Relaxed point defects in KNbS2 (P63/mmc)

Each is one defect in a periodic cell, named by the atoms that it adds and removes. Nearby atoms may have rearranged, and its site needn't be the most stable one. Unless it was free, the lattice is the bulk crystal's, which may come from another functional.

S in place of one Nb atom (K18Nb17S37, charge +1), relaxed in r2SCAN+rVV10:
72
Lattice="10.3402 0 0 5.1701 8.9549 0 0 0 15.4846" pbc="T T T"
K 10.343 0.045 0.023
S 3.424 1.988 2.34
S 6.907 1.98 2.337
S 10.334 2.092 2.317
S 5.173 4.949 2.326
S 8.614 4.979 2.319
S 12.058 4.988 2.313
S 6.982 7.937 2.326
S 10.339 7.933 2.332
S 13.701 7.935 2.323
Nb 5.163 2.958 3.866
Nb 8.645 3.02 3.864
Nb 12.009 3.025 3.864
Nb 6.946 5.94 3.867
Nb 10.337 5.947 3.866
Nb 13.729 5.938 3.868
S 5.179 7.946 3.866
Nb 8.66 8.941 3.867
Nb 12.008 8.932 3.868
S 3.423 1.989 5.392
S 6.908 1.982 5.394
S 10.334 2.083 5.402
S 5.173 4.947 5.407
S 8.617 4.975 5.412
S 12.055 4.985 5.418
S 6.989 7.933 5.413
S 10.338 7.933 5.4
S 13.694 7.931 5.417
K 10.342 0.041 7.707
K 3.458 0.02 7.778
K 6.885 0.016 7.781
K 5.171 2.975 7.751
K 8.618 2.993 7.753
K 12.059 2.996 7.752
K 3.458 5.965 7.768
K 6.885 5.967 7.771
K 10.339 5.962 7.764
S 1.725 1.005 10.068
S 5.173 1.004 10.075
S 8.621 1.005 10.068
S 3.451 3.989 10.07
S 6.894 3.989 10.07
S 10.342 3.988 10.072
S 5.172 6.985 10.066
S 8.619 6.974 10.069
S 12.067 6.972 10.07
Nb 3.451 0.013 11.609
Nb 6.903 0.012 11.609
Nb 10.347 0.017 11.608
Nb 1.731 2.998 11.608
Nb 5.176 3 11.609
Nb 8.622 2.998 11.608
Nb 3.457 5.985 11.608
Nb 6.897 5.986 11.608
Nb 10.347 5.983 11.608
S 1.724 1.005 13.149
S 5.173 1.005 13.144
S 8.622 1.005 13.149
S 3.451 3.99 13.146
S 6.893 3.991 13.146
S 10.342 3.987 13.144
S 5.172 6.985 13.15
S 8.619 6.974 13.147
S 12.067 6.972 13.147
K 3.457 0.017 15.439
K 6.888 0.012 15.437
K 3.46 5.97 15.449
K 6.884 5.971 15.447
K 5.17 2.976 15.465
K 8.61 2.997 15.461
K 12.065 2.998 15.462
K 10.338 5.958 15.452

S in place of one Nb atom (K18Nb17S37, charge -1), relaxed in r2SCAN+rVV10:
72
Lattice="10.3402 0 0 5.1701 8.9549 0 0 0 15.4846" pbc="T T T"
K 6.96 0.026 0.006
K 5.2 3.009 0.014
K 8.636 2.964 0.008
K 12.04 3.019 0.021
K 10.271 6.034 0.039
K 13.777 6.006 0.016
K 5.268 8.91 0.225
S 7.4 7.769 1.986
S 3.452 2.04 2.313
S 10.339 2.068 2.336
S 8.649 4.923 2.32
S 5.137 4.99 2.318
S 12.081 5.014 2.342
S 6.903 1.982 2.359
S 13.691 7.94 2.418
S 10.451 7.977 2.352
Nb 6.963 6.001 3.766
Nb 8.67 8.946 3.772
Nb 5.165 3.002 3.873
Nb 8.645 3.005 3.881
Nb 12.02 3.017 3.858
Nb 10.338 5.961 3.868
S 5.183 7.87 3.871
Nb 13.71 5.994 3.974
Nb 12.01 8.948 3.965
S 6.999 7.945 5.317
S 3.428 1.988 5.378
S 6.881 2.029 5.43
S 10.336 2.071 5.405
S 12.023 4.933 5.429
S 5.205 4.99 5.424
S 8.592 5.002 5.388
S 10.241 7.975 5.39
S 13.304 7.777 5.754
K 15.43 8.917 7.529
K 3.393 0.028 7.731
K 5.14 3.009 7.726
K 8.637 3.021 7.721
K 12.041 2.965 7.731
K 6.908 6.008 7.723
K 10.407 6.035 7.704
K 6.773 0.129 7.832
K 3.46 5.87 7.804
S 1.71 1.01 10.07
S 5.148 1.029 10.091
S 8.642 1.012 10.058
S 3.437 3.983 10.096
S 6.898 3.999 10.058
S 10.354 4.015 10.069
S 5.174 6.989 10.066
S 8.627 6.993 10.065
S 12.076 6.99 10.081
Nb 0.01 0.018 11.613
Nb 3.444 0.03 11.619
Nb 6.917 0.03 11.607
Nb 5.179 3.017 11.613
Nb 8.638 3.004 11.601
Nb 12.062 3.004 11.626
Nb 6.902 5.995 11.604
Nb 10.35 6.004 11.613
Nb 13.797 5.994 11.622
S 5.207 1.029 13.134
S 6.913 3.983 13.128
S 8.616 6.991 13.144
S 1.711 1.011 13.167
S 8.644 1.008 13.156
S 3.451 3.998 13.168
S 10.337 4.015 13.156
S 5.176 6.99 13.159
S 12.064 6.992 13.161
K 3.584 0.134 15.396
K 6.881 5.871 15.418

S in place of one Nb atom (K18Nb17S37, charge -3), relaxed in r2SCAN+rVV10:
72
Lattice="10.3402 0 0 5.1701 8.9549 0 0 0 15.4846" pbc="T T T"
K 3.383 0.038 0.037
K 1.707 2.943 0.047
K 5.136 3.021 0.045
K 8.621 3 0.051
K 6.92 6.013 0.061
K 10.41 5.996 0.064
K 15.423 8.885 0.268
S 13.288 7.779 1.975
S 6.87 2.042 2.302
S 10.332 2.055 2.284
S 12.027 4.91 2.318
S 5.204 5.001 2.314
S 8.599 4.981 2.345
S 10.232 7.953 2.308
S 3.438 1.987 2.351
S 7.014 7.958 2.413
Nb 6.782 0.01 3.772
Nb 8.605 2.986 3.849
Nb 13.693 6.001 3.77
S 5.194 7.876 3.835
Nb 5.16 3 3.862
Nb 12.047 2.992 3.883
Nb 10.333 5.955 3.867
Nb 3.545 -0.001 3.963
Nb 6.988 6.009 3.965
S 13.687 7.958 5.322
S 3.454 2.044 5.428
S 6.884 1.994 5.383
S 10.328 2.047 5.444
S 8.656 4.9 5.408
S 5.144 5.003 5.415
S 12.076 4.993 5.392
S 10.456 7.956 5.426
S 7.386 7.771 5.765
K 5.259 8.89 7.487
K 6.967 0.039 7.688
K 8.62 2.943 7.69
K 5.186 3.021 7.69
K 12.04 3.003 7.671
K 10.264 6.002 7.671
K 13.768 6.017 7.665
K 3.599 0.138 7.783
K 6.889 5.851 7.762
S 3.445 3.996 10.049
S 1.71 1.002 10.051
S 5.204 1.026 10.085
S 8.641 1.001 10.067
S 6.911 3.978 10.091
S 10.334 4.001 10.065
S 5.174 6.977 10.06
S 8.615 6.984 10.074
S 12.061 6.988 10.057
Nb 0.008 0.007 11.609
Nb 3.443 0.023 11.601
Nb 6.914 0.022 11.615
Nb 5.175 3.014 11.609
Nb 8.634 2.993 11.624
Nb 12.06 2.995 11.595
Nb 6.902 5.988 11.618
Nb 10.348 5.995 11.609
Nb 13.792 5.988 11.601
S 5.145 1.027 13.132
S 3.433 3.979 13.129
S 12.071 6.984 13.145
S 1.708 1.001 13.15
S 8.64 0.998 13.167
S 6.897 3.994 13.167
S 10.351 4.002 13.153
S 5.173 6.977 13.16
S 8.627 6.987 13.159
K 6.745 0.134 15.426
K 3.452 5.86 15.457

S in place of one Nb atom (K18Nb17S37, charge -5), loosely relaxed in r2SCAN+rVV10:
72
Lattice="10.3402 0 0 5.1701 8.9549 0 0 0 15.4846" pbc="T T T"
K 6.92 0.031 0.033
K 8.588 2.933 0.037
K 11.985 2.995 0.032
K 13.736 5.992 0.025
K 5.082 3.034 0.071
K 10.158 6.053 0.094
K 5.33 8.853 0.495
S 7.58 7.577 1.835
S 6.795 2.033 2.304
S 10.29 2.156 2.308
S 11.992 5.005 2.26
S 13.606 7.883 2.28
S 3.337 1.976 2.358
S 8.577 4.891 2.38
S 5.137 5.066 2.355
S 10.396 7.998 2.362
Nb 6.873 0.061 3.868
Nb 8.523 2.942 3.871
Nb 5.096 3.012 3.872
Nb 11.967 3.125 3.874
Nb 10.342 5.95 3.869
Nb 13.612 5.944 3.867
Nb 6.98 6.161 3.872
S 6.008 8.489 3.881
Nb 8.535 8.777 3.873
S 3.339 1.981 5.393
S 6.797 2.031 5.439
S 8.574 4.894 5.358
S 5.14 5.071 5.383
S 13.618 7.889 5.436
S 10.4 7.998 5.377
S 10.29 2.181 5.452
S 11.995 5.013 5.478
S 7.593 7.573 5.909
K 5.338 8.853 7.227
K 10.152 6.051 7.643
K 6.931 0.02 7.703
K 8.584 2.938 7.712
K 5.092 3.036 7.673
K 11.992 3.008 7.716
K 13.733 6.004 7.709
K 3.589 0.176 7.836
K 6.811 5.787 7.836
S 1.706 1.008 10.049
S 8.659 0.971 10.038
S 5.146 6.995 10.045
S 5.22 1.032 10.086
S 3.42 3.999 10.052
S 6.899 3.952 10.09
S 10.317 4.007 10.065
S 8.586 6.999 10.076
S 12.031 6.969 10.058
Nb 0.008 0.01 11.614
Nb 3.449 0.047 11.61
Nb 8.639 2.939 11.615
Nb 5.144 3.021 11.613
Nb 12.047 3.002 11.614
Nb 6.858 5.996 11.611
Nb 10.309 6.001 11.611
Nb 13.768 5.993 11.611
Nb 12.112 8.954 11.611
S 5.218 1.034 13.136
S 6.897 3.949 13.14
S 1.709 1.013 13.173
S 8.657 0.971 13.185
S 3.421 4 13.171
S 10.317 4.013 13.165
S 5.147 6.991 13.179
S 8.579 7.003 13.151
S 12.031 6.97 13.169
K 3.589 0.175 15.391
K 6.814 5.786 15.392

S in place of one Nb atom (K18Nb17S37, charge -2, atomic moments summing to 0.8 μB), relaxed in r2SCAN+rVV10:
72
Lattice="10.3402 0 0 5.1701 8.9549 0 0 0 15.4846" pbc="T T T"
K 3.384 0.029 0.022
K 1.704 2.95 0.027
K 5.14 3.012 0.027
K 8.631 3.007 0.033
K 6.913 6.008 0.037
K 10.407 6.01 0.047
K 15.423 8.898 0.244
S 13.294 7.775 1.978
S 6.878 2.036 2.303
S 10.334 2.061 2.309
S 12.024 4.917 2.312
S 5.204 4.991 2.312
S 8.595 4.989 2.347
S 10.23 7.958 2.323
S 3.435 1.986 2.352
S 6.999 7.949 2.416
Nb 13.702 5.994 3.765
S 5.191 7.874 3.845
Nb 11.974 8.95 3.771
Nb 5.162 2.998 3.862
Nb 8.629 2.995 3.853
Nb 12.04 2.998 3.881
Nb 10.335 5.954 3.867
Nb 6.973 6.003 3.967
Nb 8.69 8.95 3.963
S 13.685 7.942 5.325
S 3.454 2.042 5.427
S 6.895 1.987 5.38
S 10.333 2.059 5.423
S 8.652 4.91 5.411
S 5.139 4.993 5.416
S 12.078 4.999 5.392
S 10.449 7.961 5.41
S 7.389 7.765 5.761
K 5.261 8.898 7.497
K 6.962 0.029 7.709
K 8.628 2.95 7.709
K 5.193 3.013 7.707
K 12.039 3.009 7.692
K 10.266 6.014 7.683
K 13.77 6.01 7.69
K 3.591 0.134 7.803
K 6.882 5.855 7.781
S 1.709 1.003 10.052
S 5.203 1.024 10.086
S 8.641 1.001 10.067
S 3.447 3.994 10.051
S 6.911 3.977 10.093
S 10.333 4.004 10.065
S 5.174 6.979 10.061
S 8.613 6.984 10.075
S 12.061 6.987 10.059
Nb 0.007 0.009 11.609
Nb 3.442 0.023 11.602
Nb 6.913 0.023 11.615
Nb 5.175 3.012 11.609
Nb 8.635 2.995 11.623
Nb 12.059 2.996 11.595
Nb 6.9 5.989 11.618
Nb 10.347 5.996 11.608
Nb 13.793 5.988 11.6
S 5.144 1.025 13.131
S 3.434 3.978 13.127
S 12.072 6.983 13.142
S 1.707 1.002 13.151
S 8.639 1.001 13.165
S 6.896 3.993 13.165
S 10.351 4.004 13.153
S 5.172 6.979 13.158
S 8.626 6.987 13.158
K 6.754 0.128 15.408
K 3.454 5.862 15.438

S in place of one Nb atom (K18Nb17S37, charge -4, atomic moments summing to 0.8 μB), loosely relaxed in r2SCAN+rVV10:
72
Lattice="10.3402 0 0 5.1701 8.9549 0 0 0 15.4846" pbc="T T T"
K 6.924 0.03 0.031
K 8.592 2.937 0.035
K 11.991 2.999 0.03
K 13.737 5.997 0.025
K 5.081 3.034 0.072
K 10.166 6.052 0.097
K 5.335 8.853 0.499
S 7.582 7.573 1.847
S 6.798 2.035 2.303
S 10.291 2.158 2.31
S 11.999 5.004 2.272
S 13.612 7.892 2.291
S 3.339 1.98 2.359
S 8.583 4.892 2.38
S 5.132 5.07 2.358
S 10.395 7.999 2.362
Nb 6.873 0.061 3.868
Nb 8.527 2.943 3.87
Nb 5.098 3.015 3.871
Nb 11.962 3.108 3.872
Nb 10.34 5.953 3.869
Nb 13.621 5.964 3.868
Nb 6.985 6.151 3.872
S 6.004 8.488 3.878
Nb 8.538 8.777 3.872
S 3.34 1.982 5.387
S 6.799 2.033 5.438
S 10.29 2.175 5.444
S 8.582 4.893 5.359
S 5.133 5.072 5.381
S 13.617 7.895 5.434
S 10.398 7.999 5.377
S 12 5.009 5.467
S 7.592 7.569 5.896
K 5.34 8.853 7.226
K 10.162 6.049 7.642
K 6.93 0.023 7.706
K 8.589 2.939 7.711
K 5.086 3.035 7.671
K 11.996 3.006 7.715
K 13.735 6.004 7.712
K 3.583 0.168 7.834
K 6.813 5.789 7.834
S 8.654 0.979 10.048
S 1.704 1.009 10.057
S 5.213 1.028 10.089
S 6.892 3.95 10.09
S 3.419 4 10.06
S 10.315 4.01 10.066
S 5.148 6.99 10.056
S 8.582 6.995 10.079
S 12.029 6.973 10.061
Nb 0.009 0.01 11.613
Nb 3.447 0.039 11.612
Nb 6.934 0.004 11.612
Nb 5.145 3.012 11.613
Nb 8.632 2.958 11.613
Nb 12.042 3.002 11.613
Nb 6.864 5.983 11.613
Nb 10.309 6.001 11.613
Nb 13.765 5.996 11.612
S 5.211 1.029 13.136
S 6.891 3.948 13.137
S 8.579 6.997 13.148
S 1.706 1.011 13.166
S 8.653 0.979 13.176
S 3.419 4 13.164
S 10.315 4.012 13.161
S 5.149 6.988 13.169
S 12.029 6.974 13.166
K 3.583 0.167 15.394
K 6.815 5.789 15.394

One K vacancy (K37Nb38S76, charge -1), relaxed in r2SCAN+rVV10:
151
Lattice="12.0636 8.9549 0 -1.7234 14.9248 0 3.4467 0 15.4846" pbc="T T T"
K 1.636 2.835 0.001
K 3.431 5.948 -0.001
K 1.711 8.979 -0.002
K 5.197 8.952 -0.001
K 8.79 8.954 -0.001
K 10.426 11.789 0.001
K 6.916 11.923 0.003
K -0.086 12.091 -0.001
K 1.55 14.925 0.001
K 5.144 14.927 0.001
K 8.629 14.901 0.002
K 3.423 17.899 0.003
K 6.909 17.932 0.001
K 10.343 17.937 0.002
K 8.705 21.044 -0.001
S 1.719 4.95 2.322
S 5.175 4.976 2.323
S -0.003 7.952 2.324
S 3.445 7.959 2.318
S 6.914 7.968 2.322
S 5.165 10.948 2.323
S 8.619 10.94 2.342
S 1.702 10.957 2.322
S 3.423 13.94 2.323
S 6.887 13.927 2.325
S 10.341 13.903 2.324
S 1.718 16.913 2.341
S 5.171 16.919 2.325
S 8.62 16.909 2.326
S 6.913 19.912 2.324
S 10.339 19.901 2.341
S 10.37 7.976 2.364
S 12.062 10.906 2.363
S -0.035 13.947 2.363
Nb 1.717 2.977 3.883
Nb 3.447 5.968 3.862
Nb 6.902 5.974 3.865
Nb 1.722 8.956 3.862
Nb 5.174 8.955 3.862
Nb 8.627 8.953 3.884
Nb 12.063 8.954 3.913
Nb -0.004 11.948 3.883
Nb 3.44 11.943 3.864
Nb 6.891 11.939 3.872
Nb 10.347 11.93 3.884
Nb 1.712 14.924 3.883
Nb 5.166 14.927 3.866
Nb 8.619 14.918 3.867
Nb 12.064 14.915 3.866
Nb 3.45 17.913 3.872
Nb 6.899 17.912 3.867
Nb 10.342 17.905 3.873
Nb 8.622 20.903 3.884
S 3.451 1.994 5.42
S 1.724 4.977 5.411
S 5.172 4.982 5.407
S 3.446 7.96 5.403
S 6.89 7.959 5.412
S 10.334 7.955 5.445
S 1.723 10.941 5.411
S 5.164 10.943 5.406
S 8.611 10.946 5.423
S 12.063 10.949 5.444
S 0.002 13.925 5.443
S 3.447 13.928 5.411
S 6.89 13.93 5.409
S 10.34 13.929 5.415
S 5.174 16.915 5.409
S 8.615 16.908 5.411
S 12.066 16.909 5.409
S 6.891 19.897 5.413
S 10.338 19.891 5.423
K 1.727 2.996 7.742
K 5.176 2.994 7.735
K 3.449 5.977 7.74
K 6.894 5.972 7.742
K 1.724 8.953 7.74
K 5.171 8.956 7.741
K 3.451 11.936 7.734
K 6.893 11.94 7.742
K 1.729 14.926 7.734
K 5.175 14.923 7.735
K 8.616 14.924 7.744
K 12.063 14.926 7.745
K 6.893 17.908 7.743
K 10.339 17.902 7.745
K 12.06 20.884 7.743
K 8.612 8.956 7.75
K 12.058 8.953 7.751
K 10.336 11.944 7.75
K 8.611 20.885 7.75
S 13.785 9.954 10.042
S 1.724 12.931 10.04
S 3.454 15.924 10.04
S 3.448 3.989 10.062
S 6.896 3.982 10.071
S 1.721 6.971 10.076
S 5.172 6.971 10.074
S 8.613 6.964 10.076
S 6.897 9.949 10.076
S 3.448 9.95 10.07
S 10.34 9.951 10.075
S 5.176 12.934 10.062
S 8.623 12.937 10.078
S 12.064 12.939 10.074
S 6.897 15.92 10.073
S 10.341 15.92 10.082
S 8.615 18.897 10.078
S 12.063 18.902 10.073
S 10.336 21.886 10.064
Nb 5.166 2.976 11.601
Nb 3.445 5.974 11.612
Nb 6.888 5.967 11.618
Nb 10.337 5.966 11.613
Nb 1.723 8.964 11.619
Nb 5.168 8.962 11.618
Nb 8.621 8.953 11.619
Nb 12.075 8.956 11.602
Nb 3.44 11.95 11.601
Nb 6.896 11.94 11.613
Nb 10.347 11.937 11.621
Nb 13.791 11.931 11.602
Nb 1.724 14.925 11.572
Nb 5.16 14.927 11.601
Nb 8.613 14.925 11.623
Nb 12.065 14.923 11.623
Nb 6.885 17.906 11.62
Nb 10.341 17.912 11.623
Nb 12.07 20.903 11.602
S 3.448 3.978 13.144
S 12.069 6.967 13.144
S 13.822 9.932 13.122
S 5.168 12.939 13.143
S 1.725 12.974 13.122
S 3.417 15.903 13.121
S 6.874 3.968 13.161
S 5.167 6.971 13.159
S 8.616 6.96 13.16
S 10.364 9.94 13.162
S 3.447 9.976 13.16
S 6.9 9.952 13.16
S 8.623 12.931 13.162
S 12.085 12.922 13.163
S 6.872 15.911 13.163
S 10.342 15.92 13.167
S 13.79 15.928 13.161
S 8.612 18.903 13.162
S 12.068 18.93 13.163
K 3.444 5.943 15.483
K 10.365 5.98 15.482
K 6.871 11.956 15.482
